Relaxed surfaces of MgHg2Te3 (Imm2)

Miller indices refer to the conventional cell with roughly a = 4.6 Å, b = 13.8 Å, c = 6.5 Å. A slab's termination, or an adsorbate's site, needn't be the most stable one. Unless it was free, the lattice is the bulk crystal's, which may come from another functional.

A (010) slab (4 Hg, 2 Mg and 6 Te atoms), relaxed in r2SCAN+rVV10:
12
Lattice="4.6096 0 0 0 6.4768 0 0 0 25.8003" pbc="T T F"
Te 2.305 4.831 6.968
Hg 0 6.085 7.855
Mg 2.305 3.32 9.286
Te 0 1.787 9.581
Te 2.305 4.931 11.617
Hg 0 0.081 11.911
Hg 2.305 3.32 13.89
Te 0 1.693 14.183
Te 2.305 5.026 16.219
Mg 0 0.082 16.515
Hg 2.305 2.847 17.945
Te 0 1.593 18.832

A (132) slab (10 Hg, 5 Mg and 15 Te atoms), relaxed in r2SCAN+rVV10 with the first 6 atoms held:
30
Lattice="7.9493 0 0 -0.0345 11.2669 0 0 0 23.56" pbc="T T F"
Te 2.607 6.581 11.75
Mg 0.01 0.014 11.76
Te 7.922 2.79 11.81
Hg 2.639 3.753 11.782
Hg 5.272 7.509 11.779
Te 5.303 10.337 11.783
Te 7.857 2.868 6.931
Te 5.157 10.36 6.936
Te 2.468 6.613 7.019
Hg 7.578 0.231 7.749
Mg 2.27 3.991 7.775
Hg 4.876 7.735 7.786
Hg 6.725 3.679 9.353
Mg 1.341 7.503 9.381
Hg 4.048 11.194 9.365
Te 4.013 2.777 9.491
Te 6.674 6.529 9.521
Te 1.329 10.287 9.545
Te 4.044 2.792 14.044
Te 1.32 10.319 13.999
Mg 6.669 3.755 14.145
Te 6.647 6.54 14.078
Hg 1.416 7.474 14.2
Hg 4.02 11.204 14.22
Hg 7.565 0.295 15.769
Hg 2.266 4.033 15.77
Mg 4.918 7.785 15.779
Te 7.807 2.933 16.551
Te 2.552 6.668 16.613
Te 5.165 10.38 16.629

A (130) slab (20 Hg, 10 Mg and 30 Te atoms), relaxed in r2SCAN+rVV10:
60
Lattice="6.4768 0 0 0 19.5142 0 0 0 30.5865" pbc="T T F"
Hg 6.44 16.285 8.541
Te 1.662 4.998 8.637
Hg 6.454 9.796 8.58
Te 4.873 1.469 8.722
Te 4.6 7.926 8.723
Te 1.879 11.622 8.71
Te 4.623 14.374 8.674
Te 1.825 18.146 8.703
Mg 6.447 3.313 9.948
Hg 3.212 3.217 10.135
Hg 0.129 6.635 10.335
Hg 3.178 16.228 10.312
Mg 3.236 9.773 10.371
Hg 0.023 13.046 10.393
Mg 6.443 19.453 10.415
Te 1.56 1.643 12.008
Te 4.904 4.831 11.989
Te 4.887 11.332 12.009
Te 4.899 17.775 12.023
Te 1.672 8.219 12.082
Te 1.589 14.682 12.089
Mg 3.237 6.468 13.553
Hg 3.252 12.964 13.589
Hg 3.279 19.407 13.605
Mg 6.418 16.208 13.725
Hg 6.453 3.226 13.78
Hg 6.463 9.782 13.768
Te 4.843 8.019 15.242
Te 4.777 1.579 15.323
Te 1.663 4.925 15.261
Te 1.604 11.452 15.345
Te 4.901 14.546 15.325
Te 1.538 17.893 15.263
Hg 3.224 9.69 16.818
Hg 3.214 16.245 16.806
Mg 3.18 3.264 16.861
Hg 0.04 0.064 16.981
Hg 0.013 6.507 16.997
Mg 6.476 13.003 17.033
Te 4.827 4.789 18.497
Te 4.91 11.253 18.504
Te 1.661 1.697 18.564
Te 1.648 8.139 18.578
Te 1.666 14.64 18.597
Te 4.799 17.828 18.578
Mg 3.204 0.019 20.172
Hg 3.261 6.426 20.193
Mg 6.474 9.698 20.215
Hg 6.417 3.244 20.274
Hg 3.367 12.837 20.252
Hg 6.451 16.254 20.451
Mg 3.209 16.158 20.639
Te 5.063 1.325 21.883
Te 1.385 5.097 21.912
Te 5.118 7.849 21.877
Te 1.362 11.545 21.864
Te 4.901 14.473 21.949
Te 1.634 18.002 21.865
Hg 3.202 3.186 22.046
Hg 3.216 9.675 22.006

A (100) slab (10 Hg, 5 Mg and 15 Te atoms), relaxed in r2SCAN+rVV10:
30
Lattice="6.4768 0 0 0 13.7683 0 0 0 23.5393" pbc="T T F"
Te 1.647 2.281 6.899
Te 1.647 11.488 6.899
Te 1.707 6.884 6.986
Mg 0.357 0 7.708
Hg 0.372 4.596 7.765
Hg 0.372 9.172 7.765
Hg 3.023 2.275 9.326
Hg 3.023 11.494 9.326
Mg 3.096 6.884 9.394
Te 4.763 0 9.483
Te 4.693 4.591 9.502
Te 4.693 9.178 9.502
Mg 6.318 0 11.77
Te 1.53 2.244 11.77
Hg 6.392 4.57 11.77
Te 1.58 6.884 11.77
Hg 6.392 9.198 11.77
Te 1.53 11.524 11.77
Te 4.693 4.591 14.038
Te 4.693 9.178 14.038
Te 4.763 0 14.056
Mg 3.096 6.884 14.145
Hg 3.023 2.275 14.214
Hg 3.023 11.494 14.214
Mg 0.357 0 15.831
Hg 0.372 4.596 15.774
Hg 0.372 9.172 15.774
Te 1.647 2.281 16.64
Te 1.707 6.884 16.553
Te 1.647 11.488 16.64
